Relaxed structures: P63/mmc GaSe(0001) on Fm-3m CeO2(111)

1 cell of GaSe(0001) on 1 of CeO2(111), with [2-1-10] along [10-1]; the film is strained by +2.0% and +2.0% in the plane and −0.9% along its normal. The learned potential PET-MAD placed the film on the substrate, for up to three pairs of terminations. DFT then relaxed up to 6 Å on each side of the interface, with the rest of the substrate held and the rest of the film rigid, and the same atoms of each slab alone.

The interface (6 Ce, 6 Ga, 12 O and 6 Se atoms), relaxed in r2SCAN+rVV10:
30
Lattice="3.8341 0 0 -1.917 3.3204 0 0 0 53.76" pbc="T T F"
O 0.004 0.002 6.75
Ce 1.919 1.106 7.505
O 0.002 2.215 8.303
O 1.918 1.107 9.824
Ce -0.002 2.216 10.62
O 0 0 11.394
O 0 2.214 12.957
Ce 0 0 13.739
O 1.917 1.107 14.522
O 0 0 16.087
Ce 1.917 1.107 16.87
O 0 2.214 17.653
O 1.917 1.107 19.217
Ce 0 2.214 20
O -0.001 0.001 20.794
O -0.001 2.215 22.321
Ce -0.001 0.002 23.109
O 1.916 1.108 23.877
Se -0.002 0.007 26.466
Ga -0.002 2.222 27.568
Ga -0.004 2.224 30.003
Se -0.004 0.011 31.123
Se -0.004 2.225 34.368
Ga -0.005 0.011 35.497
Ga -0.004 0.011 37.933
Se -0.004 2.225 39.06
Se -0.004 0.012 42.304
Ga -0.003 2.225 43.432
Ga -0.006 2.228 45.876
Se -0.005 0.015 47.005

The strained slab of P63/mmc GaSe(0001) alone (6 Ga and 6 Se atoms), relaxed in r2SCAN+rVV10:
12
Lattice="3.8341 0 0 -1.917 3.3204 0 0 0 33.6" pbc="T T F"
Se -0.003 0.015 6.506
Ga -0.005 2.229 7.637
Ga -0.002 2.225 10.081
Se -0.003 0.012 11.212
Se -0.004 2.227 14.457
Ga -0.004 0.013 15.585
Ga -0.004 0.013 18.022
Se -0.004 2.227 19.149
Se -0.004 0.013 22.393
Ga -0.003 2.226 23.521
Ga -0.006 2.23 25.965
Se -0.004 0.017 27.094
